Relaxed structures from a DFT study of P on Sn's site in free-standing monolayer 1T-SnS2

They can include metastable forms and reference structures, such as a clean host or a free molecule. Learned potentials proposed many of the starting structures, and made any amorphous part.

A slab (PS72Sn35, charge +2, net moment 1 μB), relaxed in r2SCAN+rVV10:
108
Lattice="21.931 0 0 -10.9655 18.9928 0 0 0 19" pbc="T T F"
S 1.637 1.022 7.845
S 20.075 0.996 7.767
S 3.735 4.231 7.881
S 9.104 1.042 8.05
S 12.774 1.048 8.027
S 16.455 1.02 8.036
S -0.029 4.145 8.001
S 7.315 4.212 7.999
S 10.949 4.235 8.008
S 14.589 4.234 7.984
S 18.255 4.205 7.957
S -1.822 7.35 8.045
S 1.817 7.361 8.03
S 5.496 7.418 8.013
S 9.141 7.433 8.024
S 12.781 7.435 8.028
S 16.445 7.398 8.026
S -3.648 10.541 8.083
S 0.003 10.529 8.081
S 3.661 10.557 8.084
S 7.33 10.624 8.092
S 10.969 10.65 8.104
S 14.609 10.611 8.099
S -1.824 13.697 8.107
S 1.837 13.703 8.105
S 5.498 13.739 8.146
S -3.667 16.856 8.13
S -0.002 16.859 8.077
S 3.66 16.863 8.104
S 5.368 0.974 8.151
S -5.481 13.725 8.156
S 9.175 13.879 8.211
S 7.308 16.877 8.183
S 12.778 13.903 8.268
S -7.306 16.871 8.266
S 10.92 17.307 8.3
P -0.116 0.332 8.685
Sn 1.948 3.231 9.227
Sn 20.025 3.13 9.389
Sn 16.386 3.179 9.43
Sn 5.517 3.153 9.458
Sn 9.139 3.176 9.487
Sn 12.763 3.181 9.472
Sn -0.008 6.328 9.512
Sn 7.323 6.347 9.466
Sn 18.26 6.318 9.481
Sn 3.677 6.358 9.452
Sn 10.96 6.355 9.479
Sn 14.599 6.352 9.472
Sn -5.48 9.49 9.534
Sn -1.825 9.478 9.542
Sn 1.829 9.488 9.536
Sn 5.495 9.516 9.531
Sn 9.146 9.531 9.531
Sn 12.786 9.527 9.538
Sn -0.012 18.987 9.515
Sn 3.592 18.991 9.52
Sn -3.634 12.634 9.584
Sn 0.005 12.643 9.566
Sn -7.285 12.66 9.633
Sn 3.647 12.651 9.585
Sn 7.313 12.693 9.613
Sn 10.973 12.721 9.634
Sn -1.805 15.809 9.572
Sn 1.81 15.815 9.567
Sn 5.43 15.813 9.632
Sn 7.171 18.948 9.611
Sn -3.622 18.974 9.566
Sn -5.416 15.788 9.663
Sn 9.073 15.908 9.77
Sn -7.222 18.858 9.832
Sn -8.99 15.86 9.924
S -0.247 1.222 10.57
S 14.609 2.129 10.939
S 18.272 2.128 10.897
S 3.484 2.159 10.891
S -1.797 5.143 10.928
S 1.814 5.156 10.872
S 5.455 5.253 10.908
S 9.124 5.288 10.942
S 12.787 5.285 10.939
S 16.445 5.252 10.922
S 7.286 2.13 10.975
S 10.954 2.125 10.957
S -3.638 8.376 10.985
S 0.006 8.387 10.998
S 3.651 8.398 10.976
S 7.307 8.435 10.971
S 10.96 8.45 10.981
S 14.619 8.43 10.978
S -5.448 11.552 11.048
S -1.808 11.562 11.033
S 1.824 11.57 11.031
S 5.478 11.596 11.044
S 0.009 14.755 11.04
S -1.79 17.944 11.021
S 1.806 17.952 11.006
S 9.137 11.635 11.055
S 12.794 11.621 11.065
S -3.591 14.736 11.079
S 3.62 14.761 11.067
S 7.256 14.797 11.147
S 10.938 14.882 11.148
S 5.391 17.957 11.075
S -7.182 14.688 11.207
S -8.989 17.918 11.233
S -5.334 17.922 11.16
S 8.918 18.029 11.203

A slab (PS72Sn35, charge +2, net moment 1 μB), relaxed in r2SCAN+rVV10:
108
Lattice="21.931 0 0 -10.9655 18.9928 0 0 0 19" pbc="T T F"
S 12.81 13.56 7.827
S 10.891 16.747 7.771
S 9.06 13.637 7.943
S 5.462 1.108 8.03
S 10.956 10.481 7.991
S 14.652 10.485 8.017
S -5.494 13.728 8.008
S -7.37 17.013 7.974
S 12.823 1.045 8.123
S 9.135 1.061 8.076
S 1.716 1.15 8.133
S 7.337 4.243 8.06
S 10.997 4.204 8.082
S 14.679 4.169 8.131
S 3.694 4.3 8.065
S 12.824 7.337 8.06
S 16.493 7.325 8.11
S 5.493 7.417 8.093
S 9.149 7.369 8.059
S -3.651 10.536 8.096
S 7.29 10.531 8.058
S -0.011 10.552 8.137
S 3.642 10.566 8.128
S -1.846 13.728 8.097
S 1.806 13.726 8.129
S 5.458 13.736 8.11
S -3.698 16.911 8.066
S -0.027 16.885 8.111
S 3.636 16.887 8.15
S 7.227 16.969 8.122
S 18.346 4.126 8.179
S 0.02 4.209 8.212
S -1.815 7.361 8.164
S 1.82 7.396 8.16
S 16.587 1 8.259
S 20.527 0.716 8.531
Sn 12.665 15.713 9.092
Sn 9.182 15.805 9.277
Sn 10.95 12.608 9.386
Sn 14.598 12.636 9.423
Sn 3.703 0.043 9.475
Sn 7.307 0.011 9.528
Sn 5.544 3.212 9.516
Sn 9.165 3.173 9.54
Sn 10.986 6.323 9.536
Sn 7.343 6.352 9.545
Sn 9.148 9.482 9.514
Sn 12.806 9.468 9.487
Sn 16.445 9.484 9.545
Sn 7.315 12.639 9.499
Sn -3.683 12.673 9.535
Sn -5.534 15.826 9.474
P 0.365 0.601 9.629
Sn 16.459 3.124 9.647
Sn 12.806 3.156 9.579
Sn 1.965 3.407 9.597
Sn -3.648 6.329 9.623
Sn 14.637 6.305 9.562
Sn 3.71 6.431 9.59
Sn -1.843 9.523 9.605
Sn 1.823 9.538 9.613
Sn 5.5 9.529 9.573
Sn -0.025 12.678 9.593
Sn 3.635 12.672 9.595
Sn -1.865 15.831 9.563
Sn 1.791 15.826 9.602
Sn 5.447 15.805 9.607
Sn -0.019 18.988 9.568
Sn 3.62 18.973 9.63
Sn -1.819 3.194 9.695
Sn 0.001 6.399 9.658
Sn 7.24 18.828 9.891
S -9.681 18.14 10.733
S 10.993 14.749 10.771
S -7.487 14.882 10.786
S 9.165 11.62 10.944
S 12.78 11.614 10.896
S 3.644 2.116 10.972
S 7.293 2.111 10.995
S 10.955 2.105 11.028
S 5.498 5.281 11.017
S 9.149 5.272 11.008
S 12.806 5.268 11.027
S 7.333 8.45 11.015
S 10.983 8.443 10.979
S 14.623 8.431 10.999
S -5.539 11.647 10.967
S -1.871 11.637 11.046
S 5.515 11.646 11.034
S -3.742 14.798 10.989
S 7.367 14.834 10.984
S -5.59 17.949 10.98
S -1.893 17.946 11.024
S 0.137 2.086 11.086
S 14.621 2.091 11.089
S 16.481 5.243 11.072
S -1.793 5.27 11.133
S 1.879 5.36 11.121
S -3.666 8.45 11.059
S -0.006 8.482 11.099
S 3.681 8.491 11.072
S 1.811 11.628 11.073
S -0.052 14.784 11.055
S 3.63 14.76 11.071
S 1.765 17.934 11.07
S 18.379 2.044 11.151
S 8.879 17.473 11.229
S 5.336 17.87 11.187

A slab (PS72Sn35, net moment 1 μB), relaxed in r2SCAN+rVV10:
108
Lattice="21.931 0 0 -10.9655 18.9928 0 0 0 19" pbc="T T F"
S 5.442 1.047 8.031
S 16.488 1.048 8.023
S 9.126 1.05 8.033
S 12.802 1.051 8.029
S 0.001 4.208 8.042
S 3.627 4.189 8.034
S 7.302 4.216 8.027
S 10.964 4.219 8.027
S 14.628 4.218 8.023
S 18.304 4.191 8.028
S -1.821 7.378 8.046
S 1.821 7.377 8.047
S 5.472 7.379 8.036
S 9.135 7.387 8.028
S 12.795 7.388 8.027
S 16.458 7.381 8.034
S -0.001 10.547 8.046
S -3.654 10.552 8.044
S 3.653 10.551 8.042
S 7.311 10.562 8.033
S 10.966 10.56 8.024
S 14.621 10.563 8.034
S -5.487 13.727 8.043
S -1.832 13.718 8.044
S 1.83 13.718 8.042
S 5.487 13.726 8.038
S 9.152 13.757 8.026
S 12.781 13.757 8.028
S -7.323 16.891 8.041
S -3.667 16.882 8.043
S -0.001 16.881 8.038
S 3.665 16.882 8.037
S 7.323 16.89 8.034
S 1.688 0.975 8.083
S 20.244 0.976 8.077
S 10.967 17.046 8.08
Sn 3.603 0 9.501
Sn 7.288 0 9.5
Sn 10.965 0 9.497
Sn 14.643 0 9.493
Sn 18.329 0 9.492
Sn -1.8 3.12 9.499
Sn 1.799 3.121 9.504
Sn 5.469 3.158 9.488
Sn 9.133 3.163 9.491
Sn 12.798 3.163 9.487
Sn 16.461 3.158 9.481
Sn -3.644 6.312 9.501
Sn 0 6.316 9.517
Sn 3.643 6.312 9.504
Sn 7.305 6.329 9.492
Sn 10.966 6.331 9.491
Sn 14.626 6.329 9.489
Sn -5.483 9.496 9.501
Sn -1.828 9.491 9.512
Sn 1.827 9.491 9.512
Sn 5.482 9.497 9.501
Sn 9.138 9.502 9.49
Sn 12.793 9.502 9.49
Sn -7.321 12.681 9.499
Sn -3.66 12.664 9.511
Sn 0 12.662 9.509
Sn 3.66 12.665 9.507
Sn 7.321 12.682 9.496
Sn 10.966 12.677 9.482
Sn -5.495 15.835 9.514
Sn -1.832 15.83 9.508
Sn 1.832 15.831 9.505
Sn 5.495 15.835 9.507
Sn -9.163 15.872 9.499
Sn 9.162 15.874 9.496
P -10.964 18.99 9.488
S -0.002 1.954 10.915
S -9.276 18.016 10.914
S 9.273 18.017 10.91
S 3.641 2.102 10.96
S 7.299 2.111 10.957
S 10.966 2.111 10.956
S 14.633 2.11 10.951
S 18.287 2.101 10.953
S -1.816 5.237 10.971
S 1.814 5.239 10.973
S 5.478 5.266 10.959
S 9.135 5.274 10.956
S 12.797 5.273 10.954
S 16.452 5.264 10.955
S -3.655 8.429 10.968
S 0 8.433 10.977
S 3.655 8.431 10.968
S 7.312 8.441 10.959
S 10.966 8.446 10.955
S 14.619 8.44 10.958
S -5.493 11.613 10.967
S -1.83 11.607 10.974
S 1.83 11.607 10.972
S 5.493 11.615 10.964
S 9.144 11.618 10.953
S 12.786 11.617 10.955
S -7.337 14.802 10.97
S -3.663 14.777 10.974
S 0.001 14.776 10.97
S 3.663 14.779 10.969
S 7.336 14.803 10.964
S 10.965 14.788 10.953
S -5.522 17.945 10.97
S -1.837 17.943 10.964
S 1.839 17.944 10.961
S 5.523 17.946 10.962

A slab (PS72Sn35, charge +1), relaxed in r2SCAN+rVV10:
108
Lattice="21.931 0 0 -10.9655 18.9928 0 0 0 19" pbc="T T F"
S 5.43 1.042 8.015
S 9.124 1.041 8.023
S 12.809 1.041 8.025
S 16.502 1.041 8.02
S -0.001 4.188 8.048
S 3.619 4.18 8.011
S 7.299 4.214 7.995
S 10.966 4.214 7.993
S 14.632 4.213 7.997
S 18.312 4.178 8.014
S 5.465 7.381 8.019
S 9.133 7.391 7.994
S 12.798 7.391 7.994
S 16.466 7.38 8.019
S 7.307 10.573 8.026
S 10.965 10.568 8.002
S 14.623 10.573 8.024
S 9.154 13.771 8.026
S 12.775 13.77 8.024
S 1.602 0.924 8.122
S 20.327 0.923 8.124
S -1.818 7.372 8.052
S 1.818 7.373 8.052
S -3.649 10.557 8.057
S 0 10.55 8.071
S 3.649 10.558 8.059
S -5.491 13.734 8.062
S -1.83 13.719 8.075
S 1.831 13.72 8.077
S 5.491 13.734 8.066
S -7.339 16.897 8.058
S -3.673 16.88 8.061
S 0.001 16.874 8.062
S 3.674 16.88 8.066
S 7.337 16.897 8.063
S 10.964 17.141 8.129
P 0 0 9.502
Sn 3.625 0 9.5
Sn 7.295 0.001 9.499
Sn 10.966 0 9.501
Sn 14.637 0 9.504
Sn 18.306 0.001 9.505
Sn -1.812 3.138 9.497
Sn 1.812 3.139 9.494
Sn 5.478 3.164 9.46
Sn 9.136 3.164 9.461
Sn 12.795 3.164 9.463
Sn 16.452 3.163 9.463
Sn -3.647 6.317 9.493
Sn 0 6.325 9.524
Sn 3.648 6.317 9.493
Sn 7.309 6.33 9.46
Sn 10.966 6.331 9.452
Sn 14.623 6.33 9.461
Sn -5.483 9.496 9.497
Sn -1.828 9.494 9.531
Sn 1.828 9.494 9.531
Sn 5.483 9.496 9.499
Sn 9.138 9.499 9.466
Sn 12.793 9.499 9.465
Sn -7.319 12.676 9.503
Sn -3.658 12.663 9.536
Sn 0 12.662 9.546
Sn 3.657 12.662 9.539
Sn 7.318 12.676 9.506
Sn 10.965 12.667 9.471
Sn -5.487 15.83 9.536
Sn -1.829 15.829 9.537
Sn 1.829 15.829 9.541
Sn 5.486 15.83 9.541
Sn -9.154 15.853 9.507
Sn 9.151 15.854 9.51
S 0.001 1.852 10.876
S 3.629 2.097 10.94
S 7.292 2.114 10.937
S 10.965 2.12 10.94
S 14.639 2.114 10.94
S 18.302 2.098 10.945
S 5.475 5.26 10.934
S 9.135 5.274 10.922
S 12.796 5.275 10.923
S 16.456 5.26 10.936
S 7.317 8.436 10.939
S 10.966 8.443 10.925
S 14.614 8.437 10.939
S 9.149 11.62 10.945
S 12.783 11.621 10.943
S -9.362 18.071 10.881
S 9.364 18.07 10.883
S -1.81 5.225 10.975
S 1.811 5.224 10.974
S -3.659 8.42 10.971
S 0 8.425 10.994
S 3.658 8.42 10.972
S -5.501 11.611 10.976
S -1.833 11.601 11.002
S 1.832 11.601 11.004
S 5.501 11.611 10.979
S -7.346 14.813 10.986
S -3.668 14.779 11.002
S -0.001 14.778 11.007
S 3.667 14.778 11.006
S 7.346 14.811 10.991
S 10.966 14.803 10.952
S -5.536 17.95 10.982
S -1.843 17.952 10.977
S 1.842 17.952 10.98
S 5.536 17.95 10.988

A slab (PS72Sn35, charge +1), relaxed in r2SCAN+rVV10:
108
Lattice="21.931 0 0 -10.9655 18.9928 0 0 0 19" pbc="T T F"
S 1.757 1.018 7.772
S 20.172 1.016 7.771
S 0.001 4.211 7.916
S 3.693 4.209 7.925
S 18.238 4.21 7.917
S 9.124 1.048 8.016
S 12.806 1.048 8.013
S 7.317 4.22 7.987
S 10.964 4.239 7.991
S 14.612 4.22 7.979
S -1.832 7.371 7.99
S 1.834 7.371 7.994
S 5.493 7.407 8.004
S 9.144 7.439 8.015
S 12.785 7.44 8.012
S 16.438 7.407 7.996
S 0.001 10.533 8.035
S -3.66 10.554 8.046
S 0 16.861 8.037
S 5.399 0.983 8.116
S 16.532 0.982 8.108
S 3.661 10.552 8.052
S 7.331 10.627 8.086
S 14.599 10.628 8.082
S 10.965 10.668 8.105
S -5.493 13.737 8.131
S -1.832 13.701 8.065
S 1.833 13.7 8.066
S 5.492 13.735 8.132
S -3.665 16.859 8.094
S 3.665 16.858 8.091
S -7.301 16.883 8.246
S 7.302 16.881 8.242
S 9.169 13.922 8.267
S 12.762 13.924 8.266
S 10.966 17.36 8.357
P 0 0.402 8.664
Sn 1.862 3.155 9.302
Sn 20.068 3.156 9.297
Sn 5.506 3.157 9.449
Sn 16.425 3.157 9.44
Sn 0 6.322 9.439
Sn 3.663 6.321 9.443
Sn 14.61 6.347 9.449
Sn 18.268 6.322 9.435
Sn 9.146 3.179 9.462
Sn 12.785 3.179 9.458
Sn 7.321 6.347 9.456
Sn 10.966 6.358 9.461
Sn -5.486 9.502 9.504
Sn -1.828 9.48 9.492
Sn 1.828 9.479 9.496
Sn 5.486 9.501 9.511
Sn 9.146 9.538 9.525
Sn 12.785 9.538 9.522
Sn -3.643 12.644 9.548
Sn 0 12.642 9.519
Sn -1.809 15.815 9.529
Sn 1.809 15.814 9.529
Sn -3.614 18.983 9.528
Sn 0 18.989 9.48
Sn 3.615 18.982 9.523
Sn 3.643 12.643 9.551
Sn -7.301 12.691 9.616
Sn 7.301 12.69 9.619
Sn -5.426 15.805 9.637
Sn 5.427 15.805 9.635
Sn 10.966 12.747 9.651
Sn -7.207 18.889 9.799
Sn 7.21 18.889 9.791
Sn -9.024 15.924 9.903
Sn 9.024 15.924 9.902
S -0.001 1.562 10.467
S 7.313 2.133 10.945
S 10.967 2.125 10.928
S 14.619 2.134 10.938
S 3.579 2.168 10.9
S 18.351 2.168 10.892
S -1.793 5.166 10.861
S 1.791 5.166 10.866
S 5.472 5.263 10.905
S 9.137 5.29 10.923
S 12.796 5.29 10.919
S 16.459 5.263 10.897
S -3.639 8.387 10.941
S -0.001 8.386 10.941
S 3.638 8.387 10.948
S 7.308 8.435 10.958
S 14.624 8.435 10.952
S 10.966 8.45 10.965
S -5.452 11.567 11.018
S -1.813 11.565 10.987
S 1.812 11.565 10.989
S 5.452 11.567 11.022
S -3.591 14.742 11.04
S 3.592 14.743 11.041
S 0 14.752 10.994
S -1.785 17.945 10.979
S 1.787 17.946 10.977
S 9.133 11.624 11.057
S 12.799 11.624 11.055
S -5.315 17.931 11.124
S 5.317 17.933 11.117
S -7.195 14.72 11.178
S 7.195 14.721 11.178
S 10.966 14.877 11.179
S -8.959 17.976 11.229
S 8.959 17.977 11.225

A slab (PS72Sn35, charge +1), relaxed in HSE06:
108
Lattice="21.9573 0 0 -10.9787 19.0156 0 0 0 19" pbc="T T F"
S 5.434 1.046 8.035
S 9.133 1.046 8.041
S 12.823 1.046 8.04
S 16.523 1.046 8.033
S 3.621 4.185 8.038
S 7.307 4.22 8.02
S 10.978 4.221 8.017
S 14.649 4.221 8.019
S 18.336 4.186 8.037
S 5.471 7.387 8.043
S 9.144 7.398 8.017
S 12.813 7.398 8.017
S 16.486 7.388 8.043
S 7.316 10.583 8.04
S 10.979 10.577 8.016
S 14.641 10.583 8.04
S 9.166 13.788 8.031
S 12.792 13.788 8.032
S 1.593 0.921 8.14
S 20.364 0.922 8.14
S 0 4.193 8.075
S -1.819 7.378 8.077
S 1.819 7.378 8.077
S -3.654 10.567 8.073
S 0 10.559 8.086
S 3.654 10.567 8.072
S -1.834 13.736 8.084
S 1.833 13.736 8.083
S -5.498 13.752 8.074
S 5.499 13.751 8.071
S -7.349 16.921 8.071
S -3.68 16.903 8.073
S 0 16.897 8.07
S 3.68 16.903 8.071
S 7.35 16.921 8.069
S 10.979 17.177 8.139
P 0.001 -0.001 9.498
Sn 3.626 0 9.5
Sn 7.302 0.001 9.499
Sn 10.979 0.001 9.498
Sn 14.655 0.001 9.497
Sn 18.333 0.001 9.498
Sn -1.812 3.14 9.503
Sn 1.811 3.141 9.504
Sn 5.484 3.167 9.466
Sn 9.147 3.169 9.468
Sn 12.81 3.169 9.468
Sn 16.473 3.167 9.465
Sn -3.651 6.325 9.503
Sn 0 6.333 9.539
Sn 3.651 6.325 9.503
Sn 7.317 6.338 9.469
Sn 10.979 6.339 9.462
Sn 14.64 6.339 9.469
Sn -5.489 9.508 9.501
Sn -1.83 9.506 9.534
Sn 1.83 9.506 9.533
Sn 5.489 9.508 9.5
Sn 9.148 9.511 9.467
Sn 12.809 9.511 9.467
Sn -7.327 12.692 9.498
Sn -3.662 12.678 9.531
Sn 0 12.677 9.537
Sn 3.662 12.678 9.529
Sn 7.327 12.692 9.497
Sn 10.979 12.683 9.461
Sn -5.494 15.85 9.534
Sn -1.831 15.848 9.53
Sn 1.832 15.848 9.528
Sn 5.494 15.85 9.531
Sn -9.165 15.876 9.499
Sn 9.165 15.877 9.498
S 0 1.84 10.862
S 3.629 2.094 10.929
S 7.299 2.113 10.926
S 10.979 2.119 10.927
S 14.658 2.113 10.924
S 18.327 2.095 10.928
S 5.48 5.265 10.928
S 9.145 5.28 10.915
S 12.812 5.281 10.915
S 16.477 5.265 10.927
S 7.325 8.45 10.927
S 14.632 8.45 10.928
S 10.978 8.458 10.914
S 9.16 11.639 10.922
S 12.797 11.639 10.923
S 10.978 14.825 10.924
S -9.384 18.095 10.86
S 9.385 18.096 10.859
S -1.813 5.23 10.968
S 1.813 5.23 10.969
S -3.663 8.434 10.961
S 0 8.44 10.984
S 3.662 8.434 10.96
S -5.507 11.629 10.958
S -1.834 11.62 10.983
S 1.835 11.62 10.982
S 5.507 11.629 10.957
S -7.356 14.831 10.964
S -3.67 14.797 10.981
S 0 14.796 10.98
S 3.671 14.797 10.978
S 7.356 14.832 10.962
S -5.544 17.971 10.965
S -1.844 17.971 10.957
S 1.845 17.971 10.956
S 5.544 17.971 10.962

A slab (PS72Sn35, net moment 1 μB), relaxed in HSE06:
108
Lattice="21.9573 0 0 -10.9787 19.0156 0 0 0 19" pbc="T T F"
S 5.445 1.044 8.049
S 9.137 1.046 8.046
S 12.821 1.046 8.047
S 7.307 4.219 8.029
S 10.979 4.22 8.025
S 14.65 4.219 8.031
S 5.473 7.39 8.045
S 9.144 7.398 8.025
S 12.814 7.398 8.026
S 16.484 7.39 8.047
S 7.316 10.581 8.046
S 10.979 10.579 8.03
S 14.642 10.581 8.047
S 1.678 0.967 8.113
S 16.512 1.044 8.051
S 20.276 0.97 8.111
S 0 4.211 8.068
S 3.625 4.192 8.05
S 18.332 4.193 8.051
S -1.82 7.388 8.07
S 1.82 7.388 8.069
S -3.654 10.568 8.069
S 0 10.563 8.078
S 3.654 10.568 8.068
S -5.492 13.747 8.071
S -1.832 13.735 8.079
S 1.831 13.735 8.079
S 5.491 13.747 8.071
S 9.161 13.781 8.051
S 12.797 13.78 8.05
S -7.334 16.911 8.069
S -3.671 16.899 8.07
S 0 16.897 8.069
S 3.671 16.899 8.071
S 7.333 16.91 8.069
S 10.979 17.083 8.115
Sn 3.603 -0.001 9.511
Sn 7.295 0.001 9.503
Sn 10.979 0.001 9.501
Sn 14.662 0 9.504
Sn 18.356 -0.001 9.512
Sn -1.798 3.119 9.513
Sn 1.797 3.121 9.514
Sn 5.474 3.161 9.481
Sn 9.144 3.167 9.476
Sn 12.814 3.167 9.477
Sn 16.484 3.161 9.483
Sn -3.647 6.318 9.504
Sn 0 6.323 9.528
Sn 3.647 6.318 9.502
Sn 7.313 6.336 9.475
Sn 10.979 6.339 9.468
Sn 14.644 6.336 9.477
Sn -5.489 9.508 9.501
Sn -1.83 9.502 9.525
Sn 1.83 9.502 9.524
Sn 5.489 9.508 9.5
Sn 9.148 9.514 9.476
Sn 12.809 9.514 9.476
Sn -7.33 12.698 9.504
Sn -3.664 12.68 9.525
Sn 0 12.678 9.531
Sn 3.664 12.68 9.525
Sn 7.33 12.698 9.504
Sn 10.978 12.695 9.482
Sn -9.175 15.896 9.513
Sn -5.503 15.855 9.528
Sn -1.835 15.85 9.525
Sn 1.835 15.85 9.526
Sn 5.503 15.855 9.529
Sn 9.173 15.898 9.515
P -10.974 19.01 9.499
S 0.001 1.955 10.913
S 3.647 2.105 10.947
S 7.309 2.118 10.935
S 10.978 2.12 10.932
S 14.648 2.118 10.936
S 18.311 2.106 10.948
S 5.488 5.272 10.934
S 9.148 5.282 10.921
S 12.809 5.282 10.922
S 16.469 5.272 10.936
S 7.325 8.448 10.931
S 14.632 8.449 10.933
S 10.978 8.453 10.921
S 9.157 11.627 10.935
S 12.8 11.628 10.935
S 10.979 14.806 10.948
S -9.293 18.043 10.909
S 9.29 18.04 10.912
S -1.82 5.245 10.963
S 1.821 5.246 10.963
S -3.664 8.438 10.957
S 0 8.442 10.973
S 3.664 8.438 10.956
S -5.503 11.625 10.957
S -1.834 11.619 10.975
S 1.834 11.618 10.975
S 5.503 11.624 10.957
S -7.347 14.818 10.964
S -3.668 14.796 10.974
S 0 14.795 10.975
S 3.668 14.795 10.975
S 7.346 14.816 10.965
S -5.528 17.97 10.963
S -1.84 17.97 10.957
S 1.839 17.97 10.957
S 5.528 17.97 10.964

A slab (PS72Sn35, charge -1), relaxed in r2SCAN+rVV10:
108
Lattice="21.931 0 0 -10.9655 18.9928 0 0 0 19" pbc="T T F"
S 10.967 4.214 7.946
S 9.132 7.391 7.945
S 12.8 7.39 7.948
S 5.402 1.03 8.027
S 9.119 1.047 7.96
S 12.813 1.047 7.963
S 16.529 1.03 8.035
S -0.002 4.22 8.039
S 3.592 4.164 8.027
S 7.284 4.206 7.961
S 14.648 4.205 7.968
S 18.337 4.163 8.034
S -1.816 7.383 7.981
S 1.814 7.383 7.978
S 5.466 7.375 7.959
S 16.465 7.374 7.965
S -3.652 10.554 7.959
S -0.001 10.551 7.963
S 3.651 10.555 7.956
S 7.313 10.574 7.961
S 10.966 10.583 7.966
S 14.618 10.572 7.964
S -5.481 13.729 7.981
S -1.829 13.718 7.963
S 1.829 13.718 7.963
S 5.481 13.731 7.981
S 9.157 13.8 8.032
S 12.773 13.799 8.032
S -7.313 16.883 8.038
S -3.665 16.874 7.979
S 0 16.878 7.957
S 3.665 16.875 7.982
S 7.311 16.884 8.043
S 1.684 0.974 8.096
S 20.246 0.972 8.101
S 10.964 17.046 8.1
P 0 0 9.339
Sn 9.128 3.162 9.412
Sn 12.803 3.162 9.416
Sn 3.638 6.317 9.444
Sn 7.301 6.325 9.411
Sn 10.965 6.331 9.402
Sn 14.629 6.324 9.418
Sn -5.48 9.498 9.423
Sn -1.829 9.492 9.431
Sn 1.829 9.493 9.429
Sn 5.48 9.499 9.417
Sn 9.139 9.508 9.414
Sn 12.791 9.507 9.417
Sn -7.315 12.684 9.45
Sn -3.659 12.663 9.431
Sn 0 12.662 9.425
Sn 3.659 12.663 9.43
Sn 7.314 12.684 9.448
Sn -1.831 15.831 9.43
Sn 1.831 15.831 9.431
Sn -3.677 18.986 9.445
Sn 0 18.99 9.419
Sn 5.451 3.148 9.457
Sn 16.48 3.147 9.466
Sn -3.638 6.316 9.451
Sn 0 6.323 9.477
Sn 10.965 12.698 9.463
Sn -5.49 15.832 9.476
Sn 5.49 15.832 9.48
Sn 3.677 18.986 9.45
Sn -1.763 3.132 9.575
Sn 1.763 3.133 9.571
Sn -9.135 15.899 9.573
Sn 9.133 15.9 9.575
Sn -7.372 18.954 9.569
Sn 7.372 18.954 9.577
S 7.318 2.119 10.898
S 10.964 2.115 10.875
S 14.611 2.118 10.904
S 5.493 5.281 10.897
S 9.14 5.278 10.87
S 12.788 5.278 10.874
S 16.437 5.281 10.905
S 7.313 8.439 10.873
S 10.964 8.437 10.872
S 14.616 8.44 10.878
S -3.664 8.452 10.895
S 0.001 8.461 10.907
S 3.665 8.452 10.89
S -5.479 11.594 10.894
S -1.827 11.607 10.891
S 1.828 11.607 10.89
S 5.478 11.593 10.892
S 9.138 11.595 10.902
S 12.791 11.595 10.903
S -3.639 14.764 10.907
S -0.001 14.773 10.89
S 3.638 14.762 10.909
S -1.815 17.942 10.891
S 1.813 17.941 10.893
S 3.66 2.114 10.969
S 18.271 2.113 10.978
S -1.844 5.32 10.955
S 1.846 5.32 10.951
S -7.281 14.736 10.953
S 7.281 14.735 10.955
S 10.966 14.767 10.975
S -5.437 17.932 10.95
S 5.436 17.93 10.956
S 0.001 2.218 11.053
S -9.045 17.885 11.052
S 9.047 17.884 11.056
